Relaxed structures: R-3m Bi2Se3(0001) on R-3m RbSmS2(0001)

2 cells of Bi2Se3(0001) on 2 of RbSmS2(0001), with [1-210] along [11-20]; the film is strained by −0.2% and −0.2% in the plane and +0.4% along its normal. The learned potential PET-MAD placed the film on the substrate, for up to three pairs of terminations. DFT then relaxed up to 6 Å on each side of the interface, with the rest of the substrate held and the rest of the film rigid, and the same atoms of each slab alone.

The interface (12 Bi, 6 Rb, 12 S, 18 Se and 6 Sm atoms), relaxed in r2SCAN+rVV10:
54
Lattice="-2.0691 3.5839 0 -6.2074 -3.5839 0 0 0 64.8" pbc="T T F"
Rb -4.17 -0.019 6.721
S -2.087 -1.204 8.74
S -6.199 -1.188 8.777
Sm -4.164 -2.402 10.215
Sm -2.056 1.201 10.161
S -4.125 0.01 11.638
S -0.019 -0.009 11.634
Rb -6.207 -1.195 13.931
Rb -2.069 -1.195 13.931
S -4.138 -2.389 16.242
S -2.069 1.195 16.242
Sm -4.138 0 17.747
Sm 0 0 17.747
S -6.207 -1.195 19.253
S -2.069 -1.195 19.253
Rb -4.138 -2.389 21.564
Rb -2.069 1.195 21.564
S -6.185 -3.571 23.839
S -4.149 -0.006 23.827
Sm -2.05 -1.183 25.322
Sm -6.218 -1.201 25.382
S -4.114 -2.375 26.833
S -2.079 1.189 26.8
Rb -4.106 0.019 28.906
Se -4.021 -2.321 31.638
Se -1.939 1.271 31.61
Bi -6.101 -1.132 33.21
Bi -1.945 -1.122 33.173
Se -6.082 -3.51 35.089
Se -4.016 0.072 35.094
Bi -4.016 -2.317 37.047
Bi -1.947 1.266 37.047
Se -6.085 -1.123 38.612
Se -1.947 -1.123 38.612
Se -6.085 -3.512 41.37
Se -4.016 0.072 41.37
Bi -4.016 -2.317 42.935
Bi -1.947 1.266 42.935
Se -6.085 -1.123 44.878
Se -1.947 -1.123 44.878
Bi -6.085 -3.512 46.821
Bi -4.016 0.072 46.821
Se -4.016 -2.317 48.386
Se -1.947 1.266 48.386
Se -6.085 -1.123 51.144
Se -1.947 -1.123 51.144
Bi -6.085 -3.512 52.709
Bi -4.016 0.072 52.709
Se -4.013 -2.317 54.63
Se -1.944 1.267 54.63
Bi -6.086 -1.121 56.572
Bi -1.948 -1.121 56.572
Se -6.086 -3.51 58.117
Se -4.016 0.074 58.117

The strained slab of R-3m Bi2Se3(0001) alone (12 Bi and 18 Se atoms), relaxed in r2SCAN+rVV10:
30
Lattice="-2.0691 3.5839 0 -6.2074 -3.5839 0 0 0 40.32" pbc="T T F"
Se -4.014 -2.316 6.901
Se -1.944 1.268 6.901
Bi -6.083 -1.121 8.456
Bi -1.945 -1.121 8.456
Se -6.081 -3.51 10.393
Se -4.011 0.074 10.392
Bi -4.013 -2.316 12.328
Bi -1.944 1.268 12.328
Se -6.082 -1.121 13.893
Se -1.944 -1.122 13.893
Se -6.082 -3.511 16.651
Se -4.013 0.073 16.651
Bi -4.013 -2.316 18.216
Bi -1.944 1.268 18.216
Se -6.082 -1.121 20.159
Se -1.944 -1.122 20.159
Bi -6.082 -3.511 22.102
Bi -4.013 0.073 22.102
Se -4.013 -2.316 23.668
Se -1.944 1.268 23.668
Se -6.082 -1.121 26.425
Se -1.944 -1.122 26.425
Bi -6.082 -3.511 27.99
Bi -4.013 0.073 27.99
Se -4.01 -2.315 29.911
Se -1.941 1.268 29.911
Bi -6.083 -1.119 31.854
Bi -1.945 -1.119 31.854
Se -6.082 -3.509 33.399
Se -4.013 0.075 33.399
